Relaxed crystal structures

SnSe (Cmcm), relaxed in vdW-DF3-opt2:
{"group": "Cmcm", "cell": {"a": 4.258, "b": 11.719, "c": 4.258}, "sites": [["Sn", "4c", 0, 0.1246, 0.25], ["Se", "4c", 0, 0.3583, 0.25]]}

SnSe (Fm-3m), relaxed in vdW-DF3-opt2:
{"group": "Fm-3m", "cell": {"a": 6.014}, "sites": [["Sn", "4a", 0, 0, 0], ["Se", "4b", 0.5, 0.5, 0.5]]}

SnSe (Pnma), relaxed in vdW-DF3-opt2:
{"group": "Pnma", "cell": {"a": 8.328, "b": 4.167, "c": 6.172}, "sites": [["Sn", "4c", 0.1067, 0.25, 0.1887], ["Se", "4c", 0.1645, 0.25, 0.633]]}

SnSe (P-3m1), relaxed in vdW-DF3-opt2:
{"group": "P-3m1", "cell": {"a": 3.914, "c": 9.04}, "sites": [["Sn", "2d", "1/3", "2/3", 0.1629], ["Se", "2d", "2/3", "1/3", 0.335]]}

SnSe (P213), relaxed in vdW-DF3-opt2:
{"group": "P2_13", "cell": {"a": 9.729}, "sites": [["Sn", "4a", 0.1663, 0.1663, 0.1663], ["Sn", "12b", 0.7516, 0.0276, 0.051], ["Se", "4a", 0.8401, 0.8401, 0.8401], ["Se", "12b", 0.2331, 0.9401, 0.9194]]}

Sn4Se7 (C2), relaxed in vdW-DF3-opt2:
{"group": "C2", "cell": {"a": 32.162, "b": 4.108, "c": 4.528, "beta": 92.48}, "sites": [["Sn", "4c", 0.1127, 0, 0.5506], ["Sn", "4c", 0.2068, 0.488, 0.0954], ["Se", "2a", 0, 0.114, 0], ["Se", "4c", 0.0299, 0.5266, 0.6714], ["Se", "4c", 0.1209, 0.4878, 0.9924], ["Se", "4c", 0.1986, 0.9876, 0.513]]}

SnSe (I4/m), relaxed in vdW-DF3-opt2:
{"group": "I4/m", "cell": {"a": 11.533, "c": 3.833}, "sites": [["Sn", "8h", 0.1457, 0.3548, 0], ["Se", "8h", 0.3841, 0.3113, 0]]}
